Relaxed crystal structures

YCoMnF7 (P63mc), relaxed in r2SCAN+U:
{"group": "P6_3mc", "cell": {"a": 6.407, "c": 8.897}, "sites": [["Y", "2a", 0, 0, 0], ["Co", "2b", "1/3", "2/3", 0.165], ["Mn", "2b", "1/3", "2/3", 0.8218], ["F", "2a", 0, 0, 0.2501], ["F", "6c", 0.1904, 0.8096, 1.0008], ["F", "6c", 0.4953, 0.5047, 0.2496]]}

YCoMnF7 (Pna21), relaxed in r2SCAN+U:
{"group": "Pna2_1", "cell": {"a": 5.928, "b": 4.775, "c": 17.705}, "sites": [["Y", "4a", 0.0535, 0.0299, 0.25], ["Co", "4a", 0.3412, 0.9814, 0.0765], ["Mn", "4a", 0.3375, 0.9772, 0.4285], ["F", "4a", 0.211, 0.6229, 0.2502], ["F", "4a", 0.8482, 0.3302, 0.1781], ["F", "4a", 0.8509, 0.3323, 0.3212], ["F", "4a", 0.5421, 0.6714, 0.1227], ["F", "4a", 0.5324, 0.6545, 0.3757], ["F", "4a", 0.1334, 0.305, 0.0366], ["F", "4a", 0.1434, 0.3242, 0.4708]]}

YCoMnF7 (Imma), relaxed in r2SCAN+U:
{"group": "Imma", "cell": {"a": 7.588, "b": 10.578, "c": 6.917}, "sites": [["Y", "4c", 0.25, 0.25, 0.25], ["Co", "4d", 0.25, 0.25, 0.75], ["Mn", "4a", 0, 0, 0], ["F", "4e", 0, 0.25, 0.6827], ["F", "8h", 0, 0.1272, 0.2651], ["F", "16j", 0.2083, 0.1286, 0.9779]]}

YCoMnF7 (P21/c), relaxed in r2SCAN+U:
{"group": "P2_1/a", "cell": {"a": 6.02, "b": 4.666, "c": 35.449, "beta": 94.47}, "sites": [["Y", "4e", 0.7991, 0.0381, 0.3532], ["Y", "4e", 0.1112, 0.957, 0.4511], ["Co", "4e", 0.8629, 0.0011, 0.0364], ["Co", "4e", 0.5878, -0.0031, 0.1091], ["Mn", "4e", 0.3153, 0.0032, 0.185], ["Mn", "4e", 0.0399, 0.9806, 0.2634], ["F", "4e", 0.639, 0.3031, 0.0148], ["F", "4e", 0.0868, 0.6977, 0.0578], ["F", "4e", 0.3641, 0.3012, 0.0877], ["F", "4e", 0.8155, 0.7037, 0.1311], ["F", "4e", 0.0975, 0.315, 0.1612], ["F", "4e", 0.5353, 0.69, 0.2084], ["F", "4e", 0.8277, 0.3191, 0.2407], ["F", "4e", 0.2489, 0.6543, 0.2896], ["F", "4e", 0.579, 0.3366, 0.3174], ["F", "4e", 0.9565, 0.6158, 0.3532], ["F", "4e", 0.615, 0.3544, 0.3899], ["F", "4e", 0.2951, 0.6454, 0.4144], ["F", "4e", 0.9538, 0.3867, 0.4511], ["F", "4e", 0.3287, 0.6445, 0.4877]]}

YCoMnF7 (Cc), relaxed in r2SCAN+U:
{"group": "Ia", "cell": {"a": 5.854, "b": 4.849, "c": 17.503, "beta": 92.48}, "sites": [["Y", "4a", 0.003, 0.7775, 0.25], ["Co", "4a", 0.6894, 0.737, 0.0751], ["Mn", "4a", 0.3624, 0.7474, 0.4218], ["F", "4a", 0.8928, 0.0543, 0.0317], ["F", "4a", 0.4971, 0.4183, 0.1222], ["F", "4a", 0.1947, 0.0813, 0.1791], ["F", "4a", 0.85, 0.3766, 0.2491], ["F", "4a", 0.7444, -0.0399, 0.3268], ["F", "4a", 0.5626, 0.43, 0.3726], ["F", "4a", 0.1548, 0.0547, 0.4727]]}

YCoMnF7 (Cc), relaxed in r2SCAN+U:
{"group": "Aa", "cell": {"a": 5.874, "b": 4.838, "c": 17.807, "beta": 96.69}, "sites": [["Y", "4a", 0.036, 0.7768, 0.25], ["Co", "4a", 0.6869, 0.7293, 0.0765], ["Mn", "4a", 0.8104, 0.7301, 0.429], ["F", "4a", 0.8907, 0.0367, 0.0339], ["F", "4a", 0.5005, 0.4258, 0.1246], ["F", "4a", 0.2167, 0.0761, 0.1778], ["F", "4a", 0.8789, 0.3749, 0.2495], ["F", "4a", 0.2706, 0.0693, 0.323], ["F", "4a", 0.594, 0.4254, 0.3741], ["F", "4a", 0.6041, 0.0204, 0.4782]]}

YCoMnF7 (Pnma), relaxed in r2SCAN+U:
{"group": "Pnma", "cell": {"a": 7.74, "b": 6.838, "c": 9.628}, "sites": [["Y", "4c", 0.1702, 0.25, 0.3877], ["Co", "4c", 0.157, 0.25, 0.0477], ["Mn", "4c", 0.3598, 0.25, 0.7422], ["F", "4c", 0.3928, 0.25, 0.1303], ["F", "4c", 0.914, 0.25, 0.978], ["F", "4c", 0.0987, 0.25, 0.6217], ["F", "8d", 0.0984, 0.0571, 0.2009], ["F", "8d", 0.2461, 0.0602, 0.9043]]}

YCoMnF7 (P212121), relaxed in r2SCAN+U:
{"group": "P2_12_12_1", "cell": {"a": 5.85, "b": 17.487, "c": 4.872}, "sites": [["Y", "4a", 0.1128, 0.2499, 0.2771], ["Co", "4a", 0.3298, 0.0719, 0.7755], ["Mn", "4a", 0.3254, 0.4284, 0.7736], ["F", "4a", -0.044, 0.2498, 0.8767], ["F", "4a", 0.82, 0.1773, 0.4266], ["F", "4a", 0.8175, 0.3244, 0.4264], ["F", "4a", 0.6243, 0.1247, 0.9174], ["F", "4a", 0.6328, 0.3758, 0.9306], ["F", "4a", 0.0987, 0.0236, 0.5038], ["F", "4a", 0.0842, 0.4742, 0.4924]]}

YCoMnF7 (P212121), relaxed in r2SCAN+U:
{"group": "P2_12_12_1", "cell": {"a": 5.928, "b": 17.699, "c": 4.776}, "sites": [["Y", "4a", 0.0538, 0.2501, 0.28], ["Co", "4a", 0.339, 0.0749, 0.2294], ["Mn", "4a", 0.3415, 0.4267, 0.2285], ["F", "4a", 0.2113, 0.2507, 0.873], ["F", "4a", 0.8511, 0.1794, 0.5832], ["F", "4a", 0.8485, 0.3226, 0.5787], ["F", "4a", 0.5325, 0.1236, 0.9173], ["F", "4a", 0.5418, 0.3765, 0.9071], ["F", "4a", 0.1433, 0.0298, 0.5514], ["F", "4a", 0.1346, 0.4639, 0.5775]]}
